Relaxed structures from a DFT study of these cases:
- a layer of atomic O on the Si-terminated CoSi2(111) surface; 10.1 O atoms/nm²
- subsurface interstitial O under the Si-terminated CoSi2(111) surface
- inward diffusion of O at the Si-terminated CoSi2(111) surface
- outward diffusion of O at the Si-terminated CoSi2(111) surface
- the transition state for diffusion of O into the Si-terminated CoSi2(111) surface

They can include metastable forms, forms that only their symmetry keeps from distorting, and reference structures, such as a clean host or a free molecule. Many lattices were held, and may come from another functional. Learned potentials proposed many of the starting structures, and made any amorphous part.

A slab (16 Co, 5 O and 32 Si atoms), relaxed in rev-vdW-DF2 with the first 12 atoms held:
53
Lattice="7.5604 0 0 -3.7802 6.5475 0 0 0 24.3" pbc="T T F"
Si 0 2.183 5.5
Si 3.78 2.183 5.5
Si -1.89 5.456 5.5
Si 1.89 5.456 5.5
Co 1.89 1.091 6.272
Co 5.67 1.091 6.272
Co 0 4.365 6.272
Co 3.78 4.365 6.272
Si 0 0 7.043
Si 3.78 0 7.043
Si -1.89 3.274 7.043
Si 1.89 3.274 7.043
Si 1.937 1.021 8.547
Si 0.025 4.394 8.525
Si 5.656 1.063 8.554
Si 3.757 4.385 8.551
Co -1.928 3.347 9.262
Co 1.868 3.235 9.376
Co 7.547 0.004 9.474
Co -0.002 6.527 9.506
Si 0.078 2.118 9.908
Si 3.783 2.239 10.018
Si 1.9 5.386 10.139
Si -1.952 5.436 10.228
O -0.983 2.932 10.908
Si 1.813 2.967 11.767
Si -0.085 6.166 11.783
Si 3.809 6.434 11.813
Co 3.843 1.864 12.262
Si -1.677 3.007 12.417
Co 1.848 5.183 12.429
Co -1.928 5.223 12.792
Si 3.708 4.077 12.946
Si 5.643 0.772 13.205
Si 2.017 0.906 13.281
Co 0.067 1.975 13.599
Si 0.132 4.248 13.644
Si 3.848 2.096 14.601
Si 2.15 5.379 14.768
Co 4.174 4.31 15.137
Si -1.528 5.474 15.076
Co 5.804 1.052 15.402
Co 1.994 1.125 15.536
Si 0.079 2.236 15.909
Co 0.442 4.6 15.966
Si 3.95 0.246 16.312
Si -3.636 6.417 16.278
Si 5.28 2.913 16.622
O -0.688 3.274 17.09
O 1.683 3.816 17.226
Si 3.247 4.172 17.253
O 3.585 5.729 17.78
O 4.279 3.065 17.965

A slab (16 Co, 5 O and 32 Si atoms), relaxed in rev-vdW-DF2 with the first 12 atoms held:
53
Lattice="7.5604 0 0 -3.7802 6.5475 0 0 0 24.3" pbc="T T F"
Si 0 2.183 5.5
Si 3.78 2.183 5.5
Si -1.89 5.456 5.5
Si 1.89 5.456 5.5
Co 1.89 1.091 6.272
Co 5.67 1.091 6.272
Co 0 4.365 6.272
Co 3.78 4.365 6.272
Si 0 0 7.043
Si 3.78 0 7.043
Si -1.89 3.274 7.043
Si 1.89 3.274 7.043
Si 0.006 4.384 8.548
Si 1.895 1.06 8.554
Si 5.666 1.079 8.57
Si 3.715 4.419 8.55
Co 5.62 3.347 9.265
Co 1.862 3.248 9.396
Co 0.008 0.024 9.515
Co -0.001 6.528 9.452
Si -0.035 2.213 9.955
Si 3.793 2.203 9.972
Si 1.896 5.411 10.184
Si -1.89 5.452 10.211
O -0.458 2.684 11.592
Si 5.545 3.364 11.556
Si 1.963 3.13 11.721
Si -0.012 6.297 11.755
Si -3.694 6.461 11.842
Co 3.904 1.998 12.241
Co 1.874 5.273 12.508
Co -1.837 5.284 12.793
Si 3.761 4.198 13.048
Si 5.679 0.931 13.169
Si 2.11 0.967 13.228
Co 0.196 2.065 13.33
Si 0.154 4.347 13.752
Si 3.912 2.28 14.582
Si 2.16 5.579 14.82
Si -1.468 5.623 15.094
Co 4.213 4.499 15.19
Co 5.866 1.283 15.343
Co 2.038 1.3 15.438
Si 0.161 2.493 15.718
Co 0.515 4.818 16.11
Si 0.207 0.112 16.249
Si 4.002 0.474 16.282
Si 5.351 3.113 16.652
O -0.591 3.39 17.063
Si 3.335 4.46 17.341
O 1.758 4.202 17.429
O 3.744 6.03 17.79
O 4.382 3.331 18.008

A slab (16 Co, 5 O and 32 Si atoms), relaxed in rev-vdW-DF2 with the first 12 atoms held:
53
Lattice="7.5604 0 0 -3.7802 6.5475 0 0 0 24.3" pbc="T T F"
Si 0 2.183 5.5
Si 3.78 2.183 5.5
Si -1.89 5.456 5.5
Si 1.89 5.456 5.5
Co 1.89 1.091 6.272
Co 5.67 1.091 6.272
Co 0 4.365 6.272
Co 3.78 4.365 6.272
Si 0 0 7.043
Si 3.78 0 7.043
Si -1.89 3.274 7.043
Si 1.89 3.274 7.043
Si 1.882 1.088 8.533
Si -0.02 4.38 8.535
Si 5.697 1.05 8.563
Si 3.784 4.394 8.56
Co -1.868 3.248 9.316
Co 1.856 3.276 9.379
Co -0.033 6.535 9.435
Co 0.063 0.009 9.489
Si 3.786 2.208 9.952
Si 1.883 5.44 10.136
Si -0.017 2.233 10.191
Si -1.871 5.362 10.215
Si 5.569 3.175 11.559
Si -0.119 0.237 11.696
Si 1.736 3.299 11.697
Si 0.01 6.313 11.76
Co 3.624 2.023 12.194
Co 2.024 5.452 12.45
O 1.202 0.086 12.764
Co -1.604 4.998 12.814
Co -0.2 2.552 12.857
Si 5.548 1.097 13.018
Si 3.796 4.186 12.977
Si 1.828 1.504 13.464
Si 0.4 4.511 13.725
Si 3.984 2.294 14.581
Si 2.416 5.615 14.739
Co 6.021 1.343 15.14
Co 4.446 4.481 15.12
Si -1.242 5.612 15.155
Si 0.369 2.462 15.395
Co 2.282 1.264 15.646
Co 0.793 4.712 16.04
Si 0.372 0.125 16.162
Si 4.339 0.406 16.234
Si 5.6 3.147 16.568
O -0.317 3.255 16.892
O 2.021 4.022 17.349
Si 3.565 4.441 17.256
O 3.82 6.047 17.69
O 4.689 3.395 17.952

A slab (16 Co, 5 O and 32 Si atoms), relaxed in rev-vdW-DF2 with the first 12 atoms held:
53
Lattice="7.5604 0 0 -3.7802 6.5475 0 0 0 24.3" pbc="T T F"
Si 0 2.183 5.5
Si 3.78 2.183 5.5
Si -1.89 5.456 5.5
Si 1.89 5.456 5.5
Co 1.89 1.091 6.272
Co 5.67 1.091 6.272
Co 0 4.365 6.272
Co 3.78 4.365 6.272
Si 0 0 7.043
Si 3.78 0 7.043
Si -1.89 3.274 7.043
Si 1.89 3.274 7.043
Si 1.882 1.088 8.542
Si -0.009 4.358 8.545
Si 5.675 1.098 8.558
Si 3.79 4.365 8.556
Co 0.018 0.013 9.396
Co -1.874 3.279 9.394
Co 1.872 3.257 9.356
Co -0.022 6.537 9.387
Si 1.891 5.447 10.04
Si 3.775 2.185 10.089
Si -0.012 2.181 10.208
Si -1.903 5.445 10.218
Si 1.84 3.245 11.641
Si 0.022 0.033 11.694
Si -1.88 3.266 11.696
Si -0.09 6.533 11.709
Co 1.848 5.47 12.303
Co 3.742 2.169 12.374
Co -0.007 2.184 12.58
Co -1.937 5.428 12.636
Si 3.686 4.339 12.977
Si 5.637 1.074 13.138
Si 0.057 4.371 13.183
Si 1.895 1.156 13.284
Si 3.892 2.26 14.732
Si 2.206 5.473 14.71
Si -1.522 5.652 14.86
Co 4.18 4.496 15.143
Co 5.884 1.143 15.375
Co 0.376 4.522 15.395
Co 2.031 1.203 15.605
O -1.523 4.193 16.014
Si 4.063 0.188 16.13
Si 0.13 0.138 16.307
Si 5.95 2.744 16.962
Si 1.194 2.814 16.987
Si 3.625 4.254 17.373
O 3.829 5.856 17.786
O -0.215 2.785 17.871
O 2.178 3.729 17.946
O 4.737 3.204 17.998

A slab (16 Co, 5 O and 32 Si atoms), relaxed in rev-vdW-DF2 with the first 12 atoms held:
53
Lattice="7.5604 0 0 -3.7802 6.5475 0 0 0 24.3" pbc="T T F"
Si 0 2.183 5.5
Si 3.78 2.183 5.5
Si -1.89 5.456 5.5
Si 1.89 5.456 5.5
Co 1.89 1.091 6.272
Co 5.67 1.091 6.272
Co 0 4.365 6.272
Co 3.78 4.365 6.272
Si 0 0 7.043
Si 3.78 0 7.043
Si -1.89 3.274 7.043
Si 1.89 3.274 7.043
Si 1.881 1.089 8.534
Si 0.002 4.341 8.534
Si 5.701 1.077 8.556
Si 3.76 4.407 8.566
Co -1.899 3.3 9.32
Co -0.011 6.52 9.362
Co 0.043 0.049 9.496
Co 1.858 3.253 9.451
Si 3.804 2.169 9.946
Si 1.871 5.463 10.139
Si -0.076 2.242 10.209
Si -1.85 5.421 10.194
Si 5.536 3.24 11.561
Si -3.65 6.353 11.7
Si -0.048 6.439 11.669
Si 1.647 3.412 11.768
Co 3.524 2.178 12.186
Co 1.937 5.593 12.459
O 0.631 0.994 12.826
Co -1.637 5.124 12.815
Co -0.3 2.649 12.869
Si 5.443 1.211 12.985
Si 3.746 4.306 13.003
Si 2.204 0.869 13.436
Si 0.369 4.561 13.736
Si 3.889 2.411 14.591
Si 2.347 5.716 14.747
Co 5.952 1.443 15.118
Co 4.362 4.585 15.127
Si -1.306 5.636 15.181
Si 0.367 2.526 15.34
Co 2.252 1.282 15.647
Co 0.727 4.806 16.049
Si 0.301 0.214 16.172
Si 4.309 0.48 16.228
Si 5.536 3.225 16.542
O -0.365 3.307 16.821
Si 3.497 4.529 17.264
O 1.953 4.113 17.362
O 3.75 6.135 17.701
O 4.642 3.482 17.935

A slab (16 Co, 5 O and 32 Si atoms), relaxed in rev-vdW-DF2 with the first 12 atoms held:
53
Lattice="7.5604 0 0 -3.7802 6.5475 0 0 0 24.3" pbc="T T F"
Si 0 2.183 5.5
Si 3.78 2.183 5.5
Si -1.89 5.456 5.5
Si 1.89 5.456 5.5
Co 1.89 1.091 6.272
Co 5.67 1.091 6.272
Co 0 4.365 6.272
Co 3.78 4.365 6.272
Si 0 0 7.043
Si 3.78 0 7.043
Si -1.89 3.274 7.043
Si 1.89 3.274 7.043
Si 1.89 1.091 8.542
Si -0.024 4.346 8.538
Si 5.702 1.073 8.567
Si 3.766 4.407 8.561
Co 5.639 3.276 9.319
Co 1.851 3.276 9.371
Co -0.003 6.52 9.394
Co 0.069 0.041 9.497
Si 3.752 2.175 10.018
Si 1.9 5.45 10.114
Si -0.05 2.239 10.202
Si -1.825 5.395 10.21
Si 5.519 3.177 11.548
Si 1.799 3.362 11.694
Si -3.557 6.339 11.726
Si 0.016 6.407 11.714
Co 3.612 2.094 12.294
Co 2.028 5.569 12.41
Co -0.229 2.621 12.634
Co -1.616 5.068 12.743
O 0.694 0.983 12.867
Si 3.781 4.25 13.025
Si 5.589 1.176 13.115
Si 2.258 0.798 13.491
Si 0.431 4.476 13.601
Si 3.963 2.326 14.693
Si 2.383 5.721 14.741
Si -1.333 5.477 15.097
Co 4.283 4.509 15.182
Co 6.067 1.481 15.354
Co 2.385 1.109 15.726
Co 0.637 4.669 15.828
Si 4.399 0.316 16.24
Si 0.321 0.347 16.264
Si -1.113 3.182 16.752
Si 1.96 2.83 16.986
O 0.443 3.435 17.43
Si 4.138 4.536 17.427
O 3.955 6.147 17.798
O -2.013 3.847 17.985
O 2.91 3.634 18.073
